Relaxed crystal structures

ThZr3O8 (P-42m), relaxed in r2SCAN:
{"group": "P-42m", "cell": {"a": 5.235, "c": 5.382}, "sites": [["Th", "1a", 0, 0, 0], ["Zr", "1d", 0.5, 0.5, 0], ["Zr", "2f", 0.5, 0, 0.5], ["O", "4n", 0.2746, 0.2746, 0.2118], ["O", "4n", 0.2336, 0.2336, 0.6871]]}

Y2Zr6O15 (Amm2), relaxed in r2SCAN:
{"group": "Amm2", "cell": {"a": 7.166, "b": 7.418, "c": 10.412}, "sites": [["Y", "4e", 0.5, 0.2423, 0.875], ["Zr", "4c", 0.2685, 0, 0.1262], ["Zr", "4d", 0, 0.2634, 0.8605], ["Zr", "4c", 0.2503, 0, 0.6333], ["O", "2a", 0, 0, 0.2411], ["O", "2a", 0, 0, 0.5023], ["O", "2a", 0, 0, 0.772], ["O", "2b", 0.5, 0, 0.0128], ["O", "2b", 0.5, 0, 0.2517], ["O", "2b", 0.5, 0, 0.5127], ["O", "2b", 0.5, 0, 0.751], ["O", "8f", 0.212, 0.2044, -0.0159], ["O", "8f", 0.2452, 0.2535, 0.2276]]}

Lu2Zr4O11 (Cm), relaxed in r2SCAN:
{"group": "Cm", "cell": {"a": 6.33, "b": 10.879, "c": 6.285, "beta": 109.31}, "sites": [["Lu", "4b", 0.875, 0.3371, 0.625], ["Zr", "2a", 0.4118, 0, 0.1285], ["Zr", "2a", 0.8772, 0, 0.5972], ["Zr", "4b", 0.8643, 0.1872, 0.1244], ["O", "2a", 0.221, 0, 0.7668], ["O", "2a", 0.7844, 0, 0.2327], ["O", "2a", 0.5115, 0, 0.482], ["O", "4b", 0.2153, 0.1451, 0.196], ["O", "4b", 0.7979, 0.1411, 0.7853], ["O", "4b", 0.0107, 0.3369, 0.0062], ["O", "4b", 0.4986, 0.3175, 0.4816]]}
